Relaxed surfaces of Ni7Pt2B8 (C2/m)

Miller indices refer to the conventional cell with roughly a = 9.7 Å, b = 2.9 Å, c = 20.7 Å, beta = 91.4°. A slab's termination, or an adsorbate's site, needn't be the most stable one. Unless it was free, the lattice is the bulk crystal's, which may come from another functional.

A (001) slab (16 B, 14 Ni and 4 Pt atoms), relaxed in r2SCAN:
34
Lattice="2.9509 0 0 -1.4754 4.8415 0 0 0 33.2149" pbc="T T F"
Pt 1.475 3.269 7.297
Pt 1.475 0.653 7.58
B 0 2.002 8.269
B 0 3.812 8.865
Ni 0 0.467 9.816
Ni 1.475 2.613 9.949
B 0 3.995 10.655
B 1.475 0.899 11.209
Ni 0 2.326 12.006
Ni 1.475 4.475 12.174
B 1.475 1.076 12.967
B 1.475 2.816 13.473
Ni 0 4.252 14.253
Ni 0 1.569 14.435
B 1.475 3.008 15.231
B 1.475 4.745 15.73
Ni 1.475 1.344 16.512
Ni 0 3.498 16.703
B 0 0.097 17.484
B 0 1.833 17.984
Ni 1.475 3.273 18.78
Ni 1.475 0.59 18.962
B 0 2.026 19.742
B 0 3.766 20.248
Ni 0 0.366 21.041
Ni 1.475 2.515 21.208
B 0 3.943 22.006
B 1.475 0.846 22.56
Ni 0 2.229 23.266
Ni 1.475 4.375 23.398
B 1.475 1.03 24.35
B 1.475 2.84 24.946
Pt 0 4.189 25.635
Pt 0 1.572 25.918

A (001) slab with H added as an adsorbate (48 B, 1 H, 42 Ni and 12 Pt atoms), relaxed in r2SCAN with the first 51 atoms held:
103
Lattice="-4.4263 4.8415 0 -4.4263 -4.8415 0 0 0 33.2149" pbc="T T F"
Pt -5.902 -1.572 6.047
Pt -2.951 -1.572 6.047
Pt -4.426 3.269 6.047
Pt -7.377 0.653 6.33
Pt -4.426 0.653 6.33
Pt -1.475 0.653 6.33
B -4.426 -2.84 7.019
B -5.902 2.002 7.019
B -2.951 2.002 7.019
B -7.377 -1.03 7.615
B -4.426 -1.03 7.615
B -1.475 -1.03 7.615
Ni -4.426 -4.375 8.566
Ni -5.902 0.467 8.566
Ni -2.951 0.467 8.566
Ni -5.902 -2.229 8.699
Ni -2.951 -2.229 8.699
Ni -4.426 2.613 8.699
B -7.377 -0.846 9.405
B -4.426 -0.846 9.405
B -1.475 -0.846 9.405
B -7.377 0.899 9.959
B -4.426 0.899 9.959
B -1.475 0.899 9.959
Ni -4.426 -2.515 10.756
Ni -5.902 2.326 10.756
Ni -2.951 2.326 10.756
Ni -5.902 -0.366 10.924
Ni -2.951 -0.366 10.924
Ni -4.426 4.475 10.924
B -7.377 1.076 11.717
B -4.426 1.076 11.717
B -1.475 1.076 11.717
B -5.902 -2.026 12.223
B -2.951 -2.026 12.223
B -4.426 2.816 12.223
Ni -7.377 -0.59 13.003
Ni -4.426 -0.59 13.003
Ni -1.475 -0.59 13.003
Ni -4.426 -3.273 13.185
Ni -5.902 1.569 13.185
Ni -2.951 1.569 13.185
B -5.902 -1.833 13.981
B -2.951 -1.833 13.981
B -4.426 3.008 13.981
B -5.902 -0.097 14.48
B -2.951 -0.097 14.48
B -4.426 4.745 14.48
Ni -7.377 1.344 15.262
Ni -4.426 1.344 15.262
Ni -1.475 1.344 15.262
Ni -7.377 -1.347 15.45
Ni -4.427 -1.347 15.455
Ni -1.474 -1.347 15.455
B -4.426 -4.749 16.234
B -5.902 0.093 16.234
B -2.951 0.092 16.234
B -4.429 -3.01 16.732
B -5.899 1.831 16.732
B -2.951 1.829 16.738
Ni -5.904 -1.574 17.525
Ni -2.951 -1.572 17.528
Ni -4.424 3.268 17.525
Ni -7.377 0.585 17.707
Ni -4.427 0.578 17.707
Ni -1.474 0.578 17.707
B -4.434 -2.823 18.492
B -5.894 2.019 18.492
B -2.951 2.015 18.499
B -7.377 -1.083 18.994
B -4.435 -1.085 18.992
B -1.467 -1.085 18.992
Ni -4.427 -4.48 19.778
Ni -5.901 0.362 19.778
Ni -2.951 0.354 19.782
Ni -2.951 -2.337 19.939
Ni -5.918 -2.342 19.981
Ni -4.41 2.5 19.981
B -7.377 -0.909 20.747
B -4.432 -0.91 20.748
B -1.469 -0.91 20.748
B -7.377 0.837 21.31
B -4.444 0.829 21.293
B -1.458 0.829 21.293
Ni -4.399 -2.62 22.002
Ni -5.929 2.222 22.002
Ni -5.925 -0.486 22.138
Ni -2.951 -0.469 22.128
Ni -2.951 2.212 22.149
Ni -4.404 4.355 22.138
B -7.377 1.017 23.126
B -4.431 1.038 23.06
B -1.471 1.038 23.06
B -5.942 -2.018 23.698
B -2.951 -2.007 23.684
B -4.386 2.824 23.698
Pt -4.428 -0.648 24.328
Pt -1.474 -0.648 24.328
Pt -7.377 -0.643 24.436
Pt -4.444 -3.262 24.653
Pt -5.884 1.58 24.653
Pt -2.951 1.583 24.817
H -2.951 1.496 26.393

A (001) slab with H added as an adsorbate (48 B, 1 H, 42 Ni and 12 Pt atoms), relaxed in r2SCAN with the first 51 atoms held:
103
Lattice="-4.4263 4.8415 0 -4.4263 -4.8415 0 0 0 33.2149" pbc="T T F"
Pt -5.902 -1.572 6.047
Pt -2.951 -1.572 6.047
Pt -4.426 3.269 6.047
Pt -7.377 0.653 6.33
Pt -4.426 0.653 6.33
Pt -1.475 0.653 6.33
B -4.426 -2.84 7.019
B -5.902 2.002 7.019
B -2.951 2.002 7.019
B -7.377 -1.03 7.615
B -4.426 -1.03 7.615
B -1.475 -1.03 7.615
Ni -4.426 -4.375 8.566
Ni -5.902 0.467 8.566
Ni -2.951 0.467 8.566
Ni -5.902 -2.229 8.699
Ni -2.951 -2.229 8.699
Ni -4.426 2.613 8.699
B -7.377 -0.846 9.405
B -4.426 -0.846 9.405
B -1.475 -0.846 9.405
B -7.377 0.899 9.959
B -4.426 0.899 9.959
B -1.475 0.899 9.959
Ni -4.426 -2.515 10.756
Ni -5.902 2.326 10.756
Ni -2.951 2.326 10.756
Ni -5.902 -0.366 10.924
Ni -2.951 -0.366 10.924
Ni -4.426 4.475 10.924
B -7.377 1.076 11.717
B -4.426 1.076 11.717
B -1.475 1.076 11.717
B -5.902 -2.026 12.223
B -2.951 -2.026 12.223
B -4.426 2.816 12.223
Ni -7.377 -0.59 13.003
Ni -4.426 -0.59 13.003
Ni -1.475 -0.59 13.003
Ni -4.426 -3.273 13.185
Ni -5.902 1.569 13.185
Ni -2.951 1.569 13.185
B -5.902 -1.833 13.981
B -2.951 -1.833 13.981
B -4.426 3.008 13.981
B -5.902 -0.097 14.48
B -2.951 -0.097 14.48
B -4.426 4.745 14.48
Ni -7.377 1.344 15.262
Ni -4.426 1.344 15.262
Ni -1.475 1.344 15.262
Ni -7.377 -1.347 15.451
Ni -4.427 -1.347 15.451
Ni -1.475 -1.347 15.45
B -4.427 -4.748 16.234
B -5.901 0.093 16.234
B -2.951 0.093 16.234
B -4.428 -3.011 16.731
B -5.9 1.831 16.731
B -2.952 1.83 16.735
Ni -5.902 -1.573 17.525
Ni -2.951 -1.572 17.522
Ni -4.426 3.271 17.523
Ni -7.375 0.583 17.708
Ni -4.427 0.581 17.711
Ni -1.477 0.582 17.709
B -4.428 -2.822 18.488
B -5.898 2.02 18.489
B -2.952 2.02 18.492
B -7.377 -1.082 18.992
B -4.428 -1.083 18.989
B -1.475 -1.081 18.988
Ni -4.424 -4.479 19.776
Ni -5.9 0.362 19.787
Ni -2.955 0.362 19.788
Ni -2.95 -2.334 19.947
Ni -5.905 -2.334 19.967
Ni -4.424 2.508 19.965
B -7.375 -0.911 20.748
B -4.425 -0.908 20.745
B -1.481 -0.9 20.743
B -7.376 0.833 21.302
B -4.431 0.844 21.301
B -1.475 0.841 21.295
Ni -4.394 -2.618 22.019
Ni -5.92 2.224 22.005
Ni -5.888 -0.466 22.137
Ni -2.971 -0.453 22.145
Ni -2.962 2.209 22.07
Ni -4.421 4.375 22.12
B -7.387 0.994 23.098
B -4.436 1.036 23.105
B -1.465 1.062 23.08
B -5.896 -2.091 23.717
B -2.979 -1.99 23.683
B -4.428 2.801 23.677
Pt -1.444 -0.651 24.294
Pt -7.368 -0.719 24.364
Pt -4.502 -0.666 24.405
Pt -4.373 -3.297 24.708
Pt -5.956 1.576 24.666
Pt -3.001 1.53 24.822
H -3.449 0.162 25.727

A (001) slab with S added as an adsorbate (48 B, 42 Ni, 12 Pt and 1 S atoms), relaxed in r2SCAN with the first 51 atoms held:
103
Lattice="-4.4263 4.8415 0 -4.4263 -4.8415 0 0 0 33.2149" pbc="T T F"
Pt -5.902 -1.572 6.047
Pt -2.951 -1.572 6.047
Pt -4.426 3.269 6.047
Pt -7.377 0.653 6.33
Pt -4.426 0.653 6.33
Pt -1.475 0.653 6.33
B -4.426 -2.84 7.019
B -5.902 2.002 7.019
B -2.951 2.002 7.019
B -7.377 -1.03 7.615
B -4.426 -1.03 7.615
B -1.475 -1.03 7.615
Ni -4.426 -4.375 8.566
Ni -5.902 0.467 8.566
Ni -2.951 0.467 8.566
Ni -5.902 -2.229 8.699
Ni -2.951 -2.229 8.699
Ni -4.426 2.613 8.699
B -7.377 -0.846 9.405
B -4.426 -0.846 9.405
B -1.475 -0.846 9.405
B -7.377 0.899 9.959
B -4.426 0.899 9.959
B -1.475 0.899 9.959
Ni -4.426 -2.515 10.756
Ni -5.902 2.326 10.756
Ni -2.951 2.326 10.756
Ni -5.902 -0.366 10.924
Ni -2.951 -0.366 10.924
Ni -4.426 4.475 10.924
B -7.377 1.076 11.717
B -4.426 1.076 11.717
B -1.475 1.076 11.717
B -5.902 -2.026 12.223
B -2.951 -2.026 12.223
B -4.426 2.816 12.223
Ni -7.377 -0.59 13.003
Ni -4.426 -0.59 13.003
Ni -1.475 -0.59 13.003
Ni -4.426 -3.273 13.185
Ni -5.902 1.569 13.185
Ni -2.951 1.569 13.185
B -5.902 -1.833 13.981
B -2.951 -1.833 13.981
B -4.426 3.008 13.981
B -5.902 -0.097 14.48
B -2.951 -0.097 14.48
B -4.426 4.745 14.48
Ni -7.377 1.344 15.262
Ni -4.426 1.344 15.262
Ni -1.475 1.344 15.262
Ni -7.377 -1.348 15.453
Ni -4.425 -1.348 15.453
Ni -1.477 -1.348 15.453
B -4.426 -4.75 16.235
B -5.902 0.091 16.235
B -2.951 0.09 16.234
B -4.424 -3.013 16.734
B -5.904 1.829 16.734
B -2.951 1.828 16.728
Ni -5.902 -1.576 17.524
Ni -2.951 -1.575 17.531
Ni -4.426 3.265 17.524
Ni -7.377 0.58 17.708
Ni -4.428 0.58 17.707
Ni -1.473 0.58 17.707
B -4.427 -2.821 18.494
B -5.901 2.021 18.494
B -2.951 2.012 18.488
B -7.377 -1.086 18.982
B -4.431 -1.084 18.998
B -1.471 -1.084 18.998
Ni -4.43 -4.481 19.782
Ni -5.898 0.361 19.782
Ni -2.951 0.356 19.775
Ni -5.914 -2.338 19.955
Ni -2.951 -2.326 19.977
Ni -4.414 2.503 19.955
B -7.377 -0.905 20.728
B -4.437 -0.903 20.752
B -1.465 -0.903 20.752
B -4.422 0.839 21.324
B -1.479 0.839 21.324
B -7.377 0.859 21.263
Ni -2.951 2.242 22.049
Ni -4.492 -2.627 22.051
Ni -5.942 -0.431 22.148
Ni -2.951 -0.442 22.109
Ni -5.836 2.215 22.051
Ni -4.386 4.41 22.148
B -7.377 1.037 23.026
B -4.418 1.001 23.138
B -1.483 1.001 23.138
B -2.951 -2.243 23.709
B -5.93 -2.085 23.712
B -4.398 2.756 23.712
Pt -4.376 -0.822 24.251
Pt -1.525 -0.822 24.251
Pt -7.377 -0.615 24.366
Pt -2.951 1.501 24.78
Pt -4.68 -3.392 25.024
Pt -5.648 1.45 25.024
S -7.377 0.788 26.385

A (001) slab (48 B, 42 Ni and 12 Pt atoms), relaxed in r2SCAN with the first 51 atoms held:
102
Lattice="-4.4263 4.8415 0 -4.4263 -4.8415 0 0 0 33.2149" pbc="T T F"
Pt -5.902 -1.572 6.047
Pt -2.951 -1.572 6.047
Pt -4.426 3.269 6.047
Pt -7.377 0.653 6.33
Pt -4.426 0.653 6.33
Pt -1.475 0.653 6.33
B -4.426 -2.84 7.019
B -5.902 2.002 7.019
B -2.951 2.002 7.019
B -7.377 -1.03 7.615
B -4.426 -1.03 7.615
B -1.475 -1.03 7.615
Ni -4.426 -4.375 8.566
Ni -5.902 0.467 8.566
Ni -2.951 0.467 8.566
Ni -5.902 -2.229 8.699
Ni -2.951 -2.229 8.699
Ni -4.426 2.613 8.699
B -7.377 -0.846 9.405
B -4.426 -0.846 9.405
B -1.475 -0.846 9.405
B -7.377 0.899 9.959
B -4.426 0.899 9.959
B -1.475 0.899 9.959
Ni -4.426 -2.515 10.756
Ni -5.902 2.326 10.756
Ni -2.951 2.326 10.756
Ni -5.902 -0.366 10.924
Ni -2.951 -0.366 10.924
Ni -4.426 4.475 10.924
B -7.377 1.076 11.717
B -4.426 1.076 11.717
B -1.475 1.076 11.717
B -5.902 -2.026 12.223
B -2.951 -2.026 12.223
B -4.426 2.816 12.223
Ni -7.377 -0.59 13.003
Ni -4.426 -0.59 13.003
Ni -1.475 -0.59 13.003
Ni -4.426 -3.273 13.185
Ni -5.902 1.569 13.185
Ni -2.951 1.569 13.185
B -5.902 -1.833 13.981
B -2.951 -1.833 13.981
B -4.426 3.008 13.981
B -5.902 -0.097 14.48
B -2.951 -0.097 14.48
B -4.426 4.745 14.48
Ni -7.377 1.344 15.262
Ni -4.426 1.344 15.262
Ni -1.475 1.344 15.262
Ni -7.377 -1.348 15.452
Ni -4.426 -1.348 15.452
Ni -1.475 -1.348 15.452
B -4.426 -4.75 16.233
B -5.902 0.091 16.233
B -2.951 0.091 16.233
B -4.426 -3.014 16.73
B -5.902 1.828 16.73
B -2.951 1.828 16.73
Ni -5.902 -1.575 17.524
Ni -2.951 -1.575 17.525
Ni -4.426 3.266 17.524
Ni -7.377 0.579 17.709
Ni -4.426 0.579 17.709
Ni -1.476 0.579 17.709
B -4.427 -2.827 18.486
B -5.901 2.015 18.486
B -2.951 2.015 18.486
B -7.377 -1.086 18.989
B -4.426 -1.086 18.99
B -1.475 -1.086 18.99
Ni -4.427 -4.487 19.786
Ni -5.901 0.354 19.786
Ni -2.951 0.354 19.786
Ni -5.902 -2.343 19.95
Ni -2.951 -2.343 19.95
Ni -4.426 2.499 19.95
B -7.377 -0.915 20.748
B -4.426 -0.916 20.748
B -1.476 -0.916 20.748
B -7.377 0.83 21.298
B -4.426 0.83 21.301
B -1.476 0.83 21.301
Ni -4.427 -2.631 22.006
Ni -5.902 2.211 22.006
Ni -2.951 2.212 22.006
Ni -5.9 -0.486 22.142
Ni -2.951 -0.486 22.14
Ni -4.428 4.355 22.142
B -7.377 1.012 23.091
B -4.427 1.007 23.092
B -1.475 1.007 23.092
B -5.9 -2.02 23.684
B -2.951 -2.024 23.685
B -4.428 2.822 23.684
Pt -7.377 -0.674 24.377
Pt -4.424 -0.676 24.383
Pt -1.477 -0.676 24.383
Pt -4.429 -3.291 24.658
Pt -5.899 1.55 24.658
Pt -2.951 1.552 24.655
